Relaxed crystal structures

LiY2Ti2O5S2 (Immm), relaxed in r2SCAN:
{"group": "Immm", "cell": {"a": 3.839, "b": 3.929, "c": 22.213}, "sites": [["Li", "2a", 0, 0, 0], ["Y", "4j", 0.5, 0, 0.1642], ["Ti", "4j", 0.5, 0, 0.415], ["O", "2d", 0.5, 0, 0.5], ["O", "4i", 0, 0, 0.0925], ["O", "4i", 0, 0, 0.3978], ["S", "4j", 0.5, 0, 0.2957]]}

LiY2Al2O5S2 (Immm), relaxed in r2SCAN:
{"group": "Immm", "cell": {"a": 3.618, "b": 3.774, "c": 22.964}, "sites": [["Li", "2a", 0, 0, 0], ["Y", "4j", 0.5, 0, 0.1568], ["Al", "4j", 0.5, 0, 0.4234], ["O", "2d", 0.5, 0, 0.5], ["O", "4i", 0, 0, 0.0918], ["O", "4i", 0, 0, 0.3998], ["S", "4j", 0.5, 0, 0.2918]]}
